Relaxed structures from a DFT study of SiCl adsorbed on Mo(111)

They can include metastable forms and reference structures, such as a clean host or a free molecule. Learned potentials proposed many of the starting structures, and made any amorphous part.

A slab (ClMo84Si), relaxed in rev-vdW-DF2 with the first 42 atoms held:
86
Lattice="11.7814 0 0 -5.8907 10.203 0 0 0 25" pbc="T T F"
Mo 9.257 0.486 6
Mo 1.683 1.943 6
Mo 5.891 3.401 6
Mo -1.683 4.859 6
Mo 2.525 6.316 6
Mo 6.732 7.774 6
Mo -0.841 9.231 6
Mo 6.732 0.972 6.909
Mo -0.841 2.429 6.909
Mo 3.366 3.887 6.909
Mo 7.574 5.344 6.909
Mo 0 6.802 6.909
Mo 4.208 8.26 6.909
Mo -3.366 9.717 6.909
Mo 0 0 7.818
Mo 4.208 1.458 7.818
Mo 8.415 2.915 7.818
Mo 0.842 4.373 7.818
Mo 5.049 5.83 7.818
Mo -2.525 7.288 7.818
Mo 1.683 8.745 7.818
Mo 9.257 0.486 8.727
Mo 1.683 1.943 8.727
Mo 5.891 3.401 8.727
Mo -1.683 4.859 8.727
Mo 2.525 6.316 8.727
Mo 6.732 7.774 8.727
Mo -0.841 9.231 8.727
Mo 6.732 0.972 9.636
Mo -0.841 2.429 9.636
Mo 3.366 3.887 9.636
Mo 7.574 5.344 9.636
Mo 0 6.802 9.636
Mo 4.208 8.26 9.636
Mo -3.366 9.717 9.636
Mo 0 0 10.545
Mo 4.208 1.458 10.545
Mo 8.415 2.915 10.545
Mo 0.842 4.373 10.545
Mo 5.049 5.83 10.545
Mo -2.525 7.288 10.545
Mo 1.683 8.745 10.545
Mo 5.889 3.402 11.443
Mo 9.258 0.485 11.47
Mo 1.681 1.943 11.469
Mo -1.676 4.859 11.469
Mo 2.522 6.324 11.47
Mo 6.733 7.776 11.469
Mo -0.844 9.226 11.471
Mo 6.738 0.951 12.383
Mo -0.84 2.428 12.404
Mo 3.346 3.888 12.383
Mo 7.585 5.353 12.382
Mo -0.001 6.798 12.407
Mo 4.202 8.258 12.405
Mo -3.366 9.711 12.403
Mo 4.197 1.448 13.287
Mo 8.422 2.912 13.285
Mo 0.86 4.373 13.306
Mo 5.042 5.842 13.29
Mo -2.54 7.267 13.304
Mo 1.666 8.765 13.307
Mo 5.887 10.201 13.289
Mo 5.888 3.397 14.068
Mo 9.252 0.487 14.302
Mo 1.68 1.946 14.297
Mo -1.675 4.848 14.296
Mo 2.52 6.328 14.298
Mo 6.725 7.77 14.297
Mo -0.857 9.225 14.298
Mo -0.819 2.425 15.03
Mo -0.006 6.799 15.031
Mo 4.189 8.284 15.031
Mo -3.385 9.692 15.026
Mo 6.71 1.009 15.07
Mo 3.402 3.881 15.066
Mo 7.547 5.307 15.067
Mo 5.886 10.201 15.745
Mo 4.194 1.452 15.769
Mo 8.411 2.913 15.767
Mo 0.842 4.377 15.765
Mo 5.037 5.834 15.765
Mo -2.533 7.278 15.762
Mo 1.662 8.744 15.765
Si 5.891 3.394 16.627
Cl 5.841 3.424 18.773
